Relaxed structures: Pbam Ru5Si3(010) on P-6m2 WN(10-10)

3 cells of Ru5Si3(010) on 8 of WN(10-10), with [001] along [1-21-3]; the film is strained by +3.5% and +0.7% in the plane and −1.8% along its normal. The learned potential PET-MAD placed the film on the substrate, for up to three pairs of terminations. DFT then relaxed up to 6 Å on each side of the interface, with the rest of the substrate held and the rest of the film rigid, and the same atoms of each slab alone.

The interface (40 N, 45 Ru, 27 Si and 40 W atoms), relaxed in r2SCAN+rVV10:
152
Lattice="2.8449 2.8878 0 -11.3795 11.5511 0 0 0 38.4" pbc="T T F"
W 0 2.885 6.648
W -2.845 5.773 6.648
W 0 5.773 6.648
W -5.689 8.661 6.648
W -2.844 8.661 6.648
W -8.534 11.549 6.648
W -5.689 11.549 6.648
W -8.534 14.436 6.648
N -1.422 4.33 7.359
N 1.423 4.33 7.359
N -4.266 7.217 7.359
N -1.422 7.217 7.359
N -7.111 10.105 7.359
N -4.266 10.105 7.359
N -9.956 12.993 7.359
N -7.111 12.993 7.359
W -1.424 2.886 9.014
W 1.421 2.886 9.014
W -4.269 5.774 9.014
W -1.424 5.774 9.014
W -7.114 8.662 9.014
W -4.269 8.662 9.014
W -9.959 11.55 9.014
W -7.114 11.55 9.014
N 0 1.445 9.858
N -2.845 4.333 9.858
N 0 4.333 9.858
N -5.69 7.221 9.858
N -2.845 7.221 9.858
N -8.535 10.109 9.858
N -5.69 10.109 9.858
N -8.535 12.996 9.858
W 0 0 11.492
W -2.845 2.888 11.492
W 0 2.888 11.492
W -5.69 5.776 11.492
W -2.845 5.776 11.492
W -8.535 8.663 11.492
W -5.69 8.663 11.492
W -8.535 11.551 11.492
N -1.422 1.444 12.314
N 1.422 1.444 12.314
N -4.267 4.332 12.314
N -1.422 4.332 12.314
N -7.112 7.219 12.314
N -4.267 7.219 12.314
N -9.957 10.107 12.314
N -7.112 10.107 12.314
W -9.961 11.552 13.918
W -1.428 2.881 13.966
W 1.445 2.89 13.966
W -4.304 5.746 13.967
W -1.44 5.753 13.986
W -4.281 8.634 14.046
W -7.062 8.675 13.954
W -7.106 11.562 13.97
N 0.025 1.448 14.717
N -0.006 4.313 14.729
N -8.529 10.129 14.74
N -8.528 12.987 14.744
N -2.866 4.327 14.758
N -5.714 7.161 14.774
N -2.852 7.152 14.789
N -5.668 10.165 14.764
W 0.025 2.884 16.377
W 0.03 5.723 16.398
W -2.886 8.617 16.437
W -8.555 8.728 16.391
W -5.73 8.659 16.398
W -11.307 11.595 16.368
W -8.536 11.59 16.427
W -2.881 5.68 16.454
N 1.419 4.326 17.072
N -4.293 7.21 17.13
N -7.126 10.205 17.115
N -1.353 4.252 17.157
N -1.404 7.013 17.197
N -9.948 10.135 17.15
N -4.374 10.164 17.216
N -9.836 13.102 17.205
Ru -7.1 11.587 18.736
Ru 0.203 4.157 18.751
Si 1.824 2.293 18.869
Si -1.832 6.469 18.907
Si -5.201 10.088 18.909
Ru -3.753 7.992 18.955
Ru -0.033 1.338 19.839
Ru -3.739 5.435 19.882
Ru -7.233 9.078 19.97
Si -1.579 3.099 20.206
Si -9.041 10.689 20.171
Si -5.478 6.994 20.308
Ru -8.59 13.075 20.815
Ru -1.054 5.475 20.878
Ru -4.793 9.327 21.108
Ru 0.782 3.474 21.424
Ru -6.651 11.297 21.449
Ru -2.889 7.469 21.518
Si 0.307 1.163 22.189
Si -3.436 5.062 22.226
Si -7.281 8.989 22.336
Ru -9.369 11.037 22.541
Ru -1.81 3.333 22.574
Ru -5.587 7.243 22.689
Ru 2.168 2.228 23.573
Si 0.259 4.146 23.615
Ru -1.628 6.051 23.625
Ru -5.447 9.973 23.641
Si -7.355 11.872 23.615
Si -3.499 7.983 23.672
Ru -0.518 2.061 24.644
Ru -4.312 5.911 24.644
Ru -8.105 9.761 24.644
Si -2.598 4.177 24.942
Si -6.391 8.027 24.942
Si -10.184 11.878 24.942
Ru -0.34 4.771 25.794
Ru -4.133 8.621 25.794
Ru -7.926 12.472 25.794
Ru 1.558 2.847 26.232
Ru -2.235 6.698 26.232
Ru -6.028 10.548 26.232
Si -0.697 2.248 27.086
Si -4.49 6.098 27.086
Si -8.284 9.949 27.086
Ru -2.413 3.983 27.334
Ru -6.206 7.833 27.334
Ru -10 11.683 27.334
Si -1.608 6.055 28.406
Si -5.401 9.905 28.406
Si -9.194 13.755 28.406
Ru 0.232 4.195 28.483
Ru -3.562 8.046 28.483
Ru -7.355 11.896 28.483
Ru 0.084 1.453 29.378
Ru -3.709 5.303 29.378
Ru -7.502 9.154 29.378
Si -1.724 3.289 29.573
Si -5.518 7.14 29.573
Si -9.311 10.99 29.573
Ru -1.135 5.588 30.668
Ru -4.928 9.438 30.668
Ru -8.721 13.289 30.668
Ru 0.831 3.583 31.046
Ru -2.962 7.433 31.046
Ru -6.756 11.284 31.046
Si 0.584 0.932 31.694
Si -3.209 4.783 31.694
Si -7.002 8.633 31.694
Ru -1.359 2.916 31.789
Ru -5.152 6.766 31.789
Ru -8.946 10.616 31.789

The strained slab of Pbam Ru5Si3(010) alone (45 Ru and 27 Si atoms), relaxed in r2SCAN+rVV10:
72
Lattice="2.8449 2.8878 0 -11.3795 11.5511 0 0 0 25.92" pbc="T T F"
Si 2.131 2.238 6.47
Si -1.664 6.09 6.471
Si -5.456 9.939 6.47
Ru 0.214 4.149 6.556
Ru -3.581 8.002 6.556
Ru -7.373 11.851 6.556
Ru 0.146 1.349 7.371
Ru -3.651 5.203 7.371
Ru -7.442 9.05 7.371
Si -1.511 3.02 7.811
Si -5.308 6.875 7.811
Si -9.1 10.723 7.811
Ru -1.02 5.415 8.63
Ru -4.814 9.266 8.631
Ru -8.606 13.116 8.632
Ru 0.884 3.491 9.067
Ru -2.909 7.342 9.067
Ru -6.702 11.192 9.067
Si 0.346 1.153 9.804
Si -3.447 5.004 9.803
Si -7.241 8.855 9.804
Ru -1.772 3.295 10.188
Ru -5.565 7.146 10.189
Ru -9.358 10.996 10.188
Si 0.295 4.085 11.248
Si -3.498 7.935 11.249
Si -7.291 11.785 11.249
Ru -1.609 6.02 11.254
Ru -5.403 9.871 11.254
Ru -9.196 13.721 11.254
Ru -0.5 2.006 12.26
Ru -4.293 5.856 12.26
Ru -8.087 9.706 12.26
Si -2.579 4.122 12.558
Si -6.372 7.972 12.558
Si -10.166 11.823 12.558
Ru -0.321 4.716 13.41
Ru -4.115 8.566 13.41
Ru -7.908 12.417 13.41
Ru 1.576 2.792 13.849
Ru -2.217 6.643 13.849
Ru -6.01 10.493 13.849
Si -0.679 2.193 14.702
Si -4.472 6.043 14.702
Si -8.265 9.893 14.702
Ru -2.395 3.927 14.95
Ru -6.188 7.778 14.95
Ru -9.981 11.628 14.95
Si -1.59 5.999 16.022
Si -5.383 9.85 16.022
Si -9.176 13.7 16.022
Ru 0.25 4.14 16.099
Ru -3.543 7.99 16.099
Ru -7.337 11.841 16.099
Ru 0.102 1.398 16.994
Ru -3.691 5.248 16.994
Ru -7.484 9.098 16.994
Si -1.706 3.234 17.189
Si -5.499 7.085 17.189
Si -9.293 10.935 17.189
Ru -1.117 5.533 18.285
Ru -4.91 9.383 18.285
Ru -8.703 13.234 18.285
Ru 0.849 3.528 18.663
Ru -2.944 7.378 18.663
Ru -6.738 11.229 18.663
Si 0.603 0.877 19.31
Si -3.191 4.727 19.31
Si -6.984 8.578 19.31
Ru -1.341 2.86 19.405
Ru -5.134 6.711 19.405
Ru -8.927 10.561 19.405

The interface (40 N, 45 Ru, 27 Si and 40 W atoms), relaxed in r2SCAN+rVV10:
152
Lattice="2.8449 2.8878 0 -11.3795 11.5511 0 0 0 38.4" pbc="T T F"
W 0 2.885 6.589
W -2.845 5.773 6.589
W 0 5.773 6.589
W -5.689 8.661 6.589
W -2.844 8.661 6.589
W -8.534 11.549 6.589
W -5.689 11.549 6.589
W -8.534 14.436 6.589
N -1.422 4.33 7.3
N 1.423 4.33 7.3
N -4.266 7.217 7.3
N -1.422 7.217 7.3
N -7.111 10.105 7.3
N -4.266 10.105 7.3
N -9.956 12.993 7.3
N -7.111 12.993 7.3
W -1.424 2.886 8.955
W 1.421 2.886 8.955
W -4.269 5.774 8.955
W -1.424 5.774 8.955
W -7.114 8.662 8.955
W -4.269 8.662 8.955
W -9.959 11.55 8.955
W -7.114 11.55 8.955
N 0 1.445 9.799
N -2.845 4.333 9.799
N 0 4.333 9.799
N -5.69 7.221 9.799
N -2.845 7.221 9.799
N -8.535 10.109 9.799
N -5.69 10.109 9.799
N -8.535 12.996 9.799
W 0 0 11.434
W -2.845 2.888 11.434
W 0 2.888 11.434
W -5.69 5.776 11.434
W -2.845 5.776 11.434
W -8.535 8.663 11.434
W -5.69 8.663 11.434
W -8.535 11.551 11.434
N -1.422 1.444 12.255
N 1.422 1.444 12.255
N -4.267 4.332 12.255
N -1.422 4.332 12.255
N -7.112 7.219 12.255
N -4.267 7.219 12.255
N -9.957 10.107 12.255
N -7.112 10.107 12.255
W -1.408 2.903 13.911
W 1.41 2.89 13.885
W -4.27 5.77 13.929
W -1.42 5.781 13.918
W -7.097 8.672 13.901
W -4.289 8.659 13.94
W -9.98 11.544 13.892
W -7.112 11.56 13.886
N -0.008 1.444 14.692
N -2.837 4.34 14.692
N 0.024 4.345 14.679
N -5.699 7.19 14.693
N -2.85 7.211 14.672
N -8.535 10.124 14.731
N -5.706 10.16 14.68
N -8.546 12.964 14.681
W -2.817 2.905 16.336
W 0.044 2.947 16.344
W -5.711 8.652 16.319
W -11.349 11.555 16.323
W -2.835 5.791 16.372
W -2.862 8.632 16.37
W -5.742 11.522 16.366
W -8.561 11.555 16.39
N 1.438 1.471 17.05
N -4.283 10.06 17.023
N -4.212 4.3 17.074
N -1.412 4.355 17.06
N -4.354 7.22 17.089
N -7.134 12.977 17.106
N -1.292 1.512 17.155
N -7.193 10.061 17.174
Ru -2.727 4.195 18.657
Ru -5.856 7.345 18.686
Ru -7.103 11.633 18.741
Ru -10.065 11.704 18.652
Si -0.654 1.613 18.906
Si -7.517 9.141 19.01
Ru -0.107 3.988 19.581
Si -4.247 5.696 19.637
Ru 2.041 2.16 20.087
Ru -3.678 7.976 20.132
Ru -5.507 9.97 20.134
Ru -1.803 6.152 20.361
Si -2.272 3.631 20.973
Ru -8.356 9.9 21.044
Si -6.169 7.708 21.139
Si -10.079 11.572 21.152
Ru -0.608 1.913 21.277
Ru -4.465 5.903 22.005
Si -6.343 10.716 22.224
Si 1.416 2.766 22.331
Ru -0.426 4.623 22.286
Ru -4.425 8.791 22.399
Ru -8.117 12.492 22.386
Si -2.167 6.438 22.585
Ru -7.137 8.63 23.315
Ru 0.593 0.737 23.426
Ru -2.974 4.362 23.475
Si -1.293 2.645 23.637
Si -9.05 10.538 23.731
Si -5.51 6.98 23.894
Ru 0.79 3.443 24.549
Ru -3.003 7.294 24.549
Ru -6.796 11.144 24.549
Ru -1.106 5.37 24.988
Ru -4.899 9.22 24.988
Ru -8.692 13.071 24.988
Si 0.432 0.92 25.841
Si -3.361 4.77 25.841
Si -7.154 8.621 25.841
Ru -1.286 2.657 26.139
Ru -5.079 6.508 26.139
Ru -8.872 10.358 26.139
Ru 1.386 2.84 27.15
Si -0.5 4.748 27.144
Ru -2.407 6.69 27.15
Si -4.293 8.599 27.144
Ru -6.2 10.541 27.15
Si -8.086 12.449 27.144
Ru -2.567 3.961 28.176
Ru -6.361 7.811 28.176
Ru -10.154 11.662 28.176
Si -0.462 1.837 28.564
Si -4.255 5.688 28.564
Si -8.048 9.538 28.564
Ru 0.084 4.164 29.321
Ru -3.709 8.014 29.321
Ru -7.503 11.865 29.321
Ru 1.967 2.239 29.719
Ru -1.826 6.09 29.719
Ru -5.619 9.94 29.719
Si -2.325 3.706 30.576
Si -6.118 7.556 30.576
Si -9.911 11.406 30.576
Ru -0.632 1.994 30.993
Ru -4.425 5.844 30.993
Ru -8.219 9.695 30.993
Ru -0.612 4.847 31.818
Ru -4.405 8.698 31.818
Ru -8.198 12.548 31.818
Si 1.356 2.879 31.885
Si -2.437 6.73 31.885
Si -6.23 10.58 31.885

The strained slab of Pbam Ru5Si3(010) alone (45 Ru and 27 Si atoms), relaxed in r2SCAN+rVV10:
72
Lattice="2.8449 2.8878 0 -11.3795 11.5511 0 0 0 25.92" pbc="T T F"
Ru -2.005 3.628 6.495
Ru -5.794 7.474 6.497
Ru -9.592 11.33 6.494
Si -0.106 1.696 6.609
Si -3.898 5.545 6.607
Si -7.692 9.397 6.609
Ru 0.211 4.266 7.289
Ru -3.582 8.115 7.288
Ru -7.376 11.967 7.288
Ru 2.03 2.428 7.622
Ru -1.763 6.279 7.621
Ru -5.556 10.129 7.622
Si -2.395 4.024 8.715
Si -6.189 7.876 8.715
Si -9.981 11.724 8.714
Ru -0.591 2.195 8.914
Ru -4.385 6.045 8.913
Ru -8.177 9.895 8.914
Ru -0.426 4.914 9.81
Ru -4.219 8.764 9.809
Ru -8.012 12.614 9.81
Si 1.519 2.936 9.874
Si -2.274 6.786 9.873
Si -6.067 10.637 9.873
Ru 0.694 0.887 10.946
Ru -3.099 4.738 10.945
Ru -6.892 8.588 10.946
Si -1.41 3.018 11.279
Si -5.203 6.869 11.28
Si -8.996 10.719 11.279
Ru 0.893 3.576 12.065
Ru -2.901 7.426 12.065
Ru -6.694 11.276 12.065
Ru -1.003 5.502 12.503
Ru -4.796 9.353 12.503
Ru -8.589 13.203 12.503
Si 0.535 1.052 13.356
Si -3.258 4.903 13.356
Si -7.051 8.753 13.356
Ru -1.183 2.79 13.654
Ru -4.976 6.64 13.654
Ru -8.77 10.49 13.654
Ru 1.489 2.973 14.665
Si -0.397 4.881 14.66
Ru -2.305 6.823 14.665
Si -4.19 8.731 14.66
Ru -6.098 10.673 14.665
Si -7.984 12.581 14.66
Ru -2.465 4.093 15.691
Ru -6.258 7.944 15.691
Ru -10.051 11.794 15.691
Si -0.359 1.97 16.079
Si -4.152 5.82 16.079
Si -7.945 9.671 16.079
Ru 0.186 4.296 16.837
Ru -3.607 8.147 16.837
Ru -7.4 11.997 16.837
Ru 2.07 2.372 17.235
Ru -1.723 6.222 17.235
Ru -5.517 10.072 17.235
Si -2.222 3.838 18.092
Si -6.016 7.688 18.092
Si -9.809 11.539 18.092
Ru -0.53 2.126 18.509
Ru -4.323 5.977 18.509
Ru -8.116 9.827 18.509
Ru -0.51 4.98 19.333
Ru -4.303 8.83 19.333
Ru -8.096 12.68 19.333
Si 1.459 3.012 19.401
Si -2.334 6.862 19.401
Si -6.127 10.712 19.401

The interface (40 N, 45 Ru, 27 Si and 40 W atoms), relaxed in r2SCAN+rVV10:
152
Lattice="2.8449 2.8878 0 -11.3795 11.5511 0 0 0 38.4" pbc="T T F"
W 0 2.885 6.571
W -2.845 5.773 6.571
W 0 5.773 6.571
W -5.689 8.661 6.571
W -2.844 8.661 6.571
W -8.534 11.549 6.571
W -5.689 11.549 6.571
W -8.534 14.436 6.571
N -1.422 4.33 7.282
N 1.423 4.33 7.282
N -4.266 7.217 7.282
N -1.422 7.217 7.282
N -7.111 10.105 7.282
N -4.266 10.105 7.282
N -9.956 12.993 7.282
N -7.111 12.993 7.282
W -1.424 2.886 8.937
W 1.421 2.886 8.937
W -4.269 5.774 8.937
W -1.424 5.774 8.937
W -7.114 8.662 8.937
W -4.269 8.662 8.937
W -9.959 11.55 8.937
W -7.114 11.55 8.937
N 0 1.445 9.781
N -2.845 4.333 9.781
N 0 4.333 9.781
N -5.69 7.221 9.781
N -2.845 7.221 9.781
N -8.535 10.109 9.781
N -5.69 10.109 9.781
N -8.535 12.996 9.781
W 0 0 11.415
W -2.845 2.888 11.415
W 0 2.888 11.415
W -5.69 5.776 11.415
W -2.845 5.776 11.415
W -8.535 8.663 11.415
W -5.69 8.663 11.415
W -8.535 11.551 11.415
N -1.422 1.444 12.237
N 1.422 1.444 12.237
N -4.267 4.332 12.237
N -1.422 4.332 12.237
N -7.112 7.219 12.237
N -4.267 7.219 12.237
N -9.957 10.107 12.237
N -7.112 10.107 12.237
W -1.427 2.895 13.887
W 1.454 2.909 13.892
W -4.29 5.754 13.881
W -1.448 5.762 13.912
W -7.044 8.675 13.875
W -9.974 11.556 13.86
W -7.122 11.569 13.881
W -4.301 8.633 13.968
N 0.029 1.468 14.627
N -2.871 4.335 14.674
N -0.003 4.332 14.653
N -5.711 7.125 14.708
N -2.856 7.18 14.717
N -8.533 10.14 14.66
N -5.675 10.196 14.668
N -8.541 12.98 14.673
W 0.031 2.903 16.297
W -2.882 5.693 16.343
W 0.03 5.737 16.324
W -8.572 8.731 16.306
W -5.741 8.661 16.274
W -11.309 11.61 16.274
W -2.877 8.613 16.421
W -8.537 11.599 16.362
N -1.396 1.461 16.99
N -7.135 10.175 17.022
N -1.38 4.286 17.055
N -1.422 7.036 17.137
N -4.304 7.224 17.107
N -9.959 10.14 17.071
N -4.399 10.163 17.11
N 1.542 1.577 17.161
Ru 0.156 4.221 18.639
Ru -7.083 11.51 18.654
Si -5.143 10.085 18.838
Si 1.682 2.318 18.854
Si -1.868 6.489 18.856
Ru -3.712 7.991 18.977
Si -1.769 3.263 19.938
Si -9.23 10.816 19.856
Si -5.68 7.184 20.029
Ru -0.116 1.343 20.063
Ru -3.763 5.368 20.074
Ru -7.382 9.108 20.113
Ru -8.524 12.947 20.736
Ru -1.049 5.434 20.852
Ru -4.809 9.26 21.136
Si -6.499 11.063 21.337
Si -2.714 7.2 21.421
Si 1.105 3.069 21.468
Ru -1.254 2.72 22.161
Ru -5.003 6.588 22.211
Ru -8.799 10.424 22.16
Ru 0.659 0.771 22.596
Ru -3.125 4.646 22.612
Ru -6.915 8.493 22.668
Si -0.833 5.209 23.387
Si -8.431 12.9 23.36
Si -4.653 9.097 23.541
Ru 0.851 3.491 23.782
Ru -2.939 7.361 23.803
Ru -6.736 11.207 23.76
Si 0.061 1.418 24.801
Ru -1.838 3.347 24.806
Si -3.733 5.268 24.801
Ru -5.631 7.197 24.806
Si -7.526 9.119 24.801
Ru -9.424 11.048 24.806
Ru 2.127 2.194 25.835
Ru -1.666 6.045 25.835
Ru -5.459 9.895 25.835
Si 0.049 4.311 26.133
Si -3.745 8.161 26.133
Si -7.538 12.011 26.133
Ru -0.538 2.017 26.985
Ru -4.332 5.867 26.985
Ru -8.125 9.717 26.985
Ru -2.424 3.933 27.448
Ru -6.217 7.783 27.448
Ru -10.011 11.634 27.448
Si 1.943 2.392 28.26
Si -1.85 6.243 28.26
Si -5.643 10.093 28.26
Ru 0.201 4.151 28.608
Ru -3.592 8.001 28.608
Ru -7.386 11.852 28.608
Ru 0.065 1.423 29.539
Ru -3.728 5.274 29.539
Ru -7.521 9.124 29.539
Si -1.756 3.243 29.603
Si -5.549 7.093 29.603
Si -9.342 10.944 29.603
Ru -1.139 5.512 30.783
Ru -4.932 9.363 30.783
Ru -8.725 13.213 30.783
Si 0.931 3.419 30.971
Si -2.863 7.27 30.971
Si -6.656 11.12 30.971
Ru -1.186 2.667 31.762
Ru -4.979 6.517 31.762
Ru -8.773 10.368 31.762
Ru 0.66 0.787 31.91
Ru -3.134 4.638 31.91
Ru -6.927 8.488 31.91

The strained slab of Pbam Ru5Si3(010) alone (45 Ru and 27 Si atoms), relaxed in r2SCAN+rVV10:
72
Lattice="2.8449 2.8878 0 -11.3795 11.5511 0 0 0 26.88" pbc="T T F"
Si 1.789 2.563 6.897
Si -1.679 6.086 6.92
Ru 0.106 4.248 7.036
Si -5.317 9.76 6.987
Ru -3.426 7.836 7.062
Ru -7.177 11.634 7.719
Si -5.535 7.082 7.882
Si -9.578 11.187 7.892
Ru -0.009 1.485 8.031
Si -1.864 3.361 8.018
Ru -7.248 8.819 8.032
Ru -3.65 5.181 8.052
Ru -8.761 13.256 9.03
Ru -1.052 5.43 9.194
Ru -4.649 9.071 9.204
Si 0.869 3.486 9.338
Si -2.76 7.168 9.373
Si -6.29 10.73 9.585
Ru -8.8 10.391 9.975
Ru -1.242 2.73 10.243
Ru -4.965 6.509 10.21
Ru 0.663 0.796 10.637
Ru -3.119 4.631 10.681
Ru -6.885 8.451 10.664
Si -8.439 12.931 11.471
Si -0.862 5.231 11.605
Si -4.636 9.063 11.63
Ru 0.856 3.493 11.809
Ru -2.932 7.335 11.825
Ru -6.754 11.212 11.794
Si 0.073 1.398 12.836
Ru -1.825 3.326 12.841
Si -3.72 5.248 12.836
Ru -5.618 7.177 12.841
Si -7.513 9.098 12.836
Ru -9.412 11.027 12.841
Ru 2.14 2.174 13.871
Ru -1.653 6.024 13.871
Ru -5.446 9.874 13.871
Si 0.061 4.29 14.168
Si -3.732 8.14 14.168
Si -7.525 11.991 14.168
Ru -0.526 1.996 15.021
Ru -4.319 5.847 15.021
Ru -8.112 9.697 15.021
Ru -2.412 3.913 15.483
Ru -6.205 7.763 15.483
Ru -9.998 11.613 15.483
Si 1.956 2.372 16.295
Si -1.837 6.222 16.295
Si -5.63 10.073 16.295
Ru 0.214 4.13 16.643
Ru -3.58 7.981 16.643
Ru -7.373 11.831 16.643
Ru 0.078 1.403 17.574
Si -1.743 3.222 17.638
Ru -3.716 5.253 17.574
Si -5.537 7.073 17.638
Ru -7.509 9.103 17.574
Si -9.33 10.923 17.638
Ru -1.126 5.492 18.818
Ru -4.919 9.342 18.818
Ru -8.712 13.193 18.818
Si 0.943 3.399 19.006
Si -2.85 7.249 19.006
Si -6.643 11.1 19.006
Ru -1.173 2.647 19.797
Ru -4.967 6.497 19.797
Ru -8.76 10.347 19.797
Ru 0.672 0.767 19.945
Ru -3.121 4.617 19.945
Ru -6.914 8.467 19.945
